Relaxed structures: Pmmm KAuO2(010) on C2/m Ga2O3(100)

2 cells of KAuO2(010) on 2 of Ga2O3(100), with [001] along [001]; the film is strained by +0.5% and +0.0% in the plane and +0.0% along its normal. The learned potential PET-MAD placed the film on the substrate, for up to three pairs of terminations. DFT then relaxed up to 6 Å on each side of the interface, with the rest of the substrate held and the rest of the film rigid, and the same atoms of each slab alone.

The strained slab of Pmmm KAuO2(010) alone (14 Au, 14 K and 28 O atoms), relaxed in r2SCAN+rVV10:
56
Lattice="0 5.807 0 -6.0793 0 0 0 0 38.4" pbc="T T F"
K -4.604 4.433 7.183
O -3.089 0.215 8.643
O -0.04 0.216 8.643
Au -1.565 1.53 8.64
O -3.089 2.844 8.643
O -0.04 2.845 8.644
Au -4.604 1.53 8.68
K -1.566 4.434 10.282
K -4.605 4.434 10.498
O -3.086 0.207 12.165
O -0.049 0.207 12.165
Au -4.607 1.531 12.169
Au -1.567 1.531 12.163
O -3.086 2.855 12.165
O -0.049 2.855 12.165
K -4.608 4.434 13.923
K -1.568 4.434 13.923
O -3.088 0.2 15.682
O -0.048 0.2 15.682
Au -4.608 1.531 15.682
Au -1.568 1.531 15.682
O -3.088 2.862 15.682
O -0.048 2.862 15.682
K -4.608 4.434 17.442
K -1.568 4.434 17.442
O -3.088 0.2 19.202
O -0.048 0.2 19.202
Au -4.608 1.531 19.202
Au -1.568 1.531 19.202
O -3.088 2.862 19.202
O -0.048 2.862 19.202
K -4.608 4.434 20.962
K -1.568 4.434 20.962
O -3.088 0.2 22.721
O -0.048 0.2 22.721
Au -4.608 1.531 22.721
Au -1.568 1.531 22.721
O -3.088 2.862 22.721
O -0.048 2.862 22.721
K -4.608 4.434 24.481
K -1.568 4.434 24.481
O -3.087 0.208 26.229
O -0.047 0.207 26.229
Au -4.607 1.532 26.225
Au -1.568 1.532 26.226
O -3.089 2.856 26.23
O -0.049 2.856 26.229
K -1.565 4.436 27.921
K -4.605 4.435 28.121
Au -1.564 1.531 29.71
O -3.078 0.214 29.761
O -0.051 0.213 29.763
Au -4.604 1.53 29.775
O -3.08 2.848 29.758
O -0.05 2.848 29.76
K -1.56 4.431 31.275
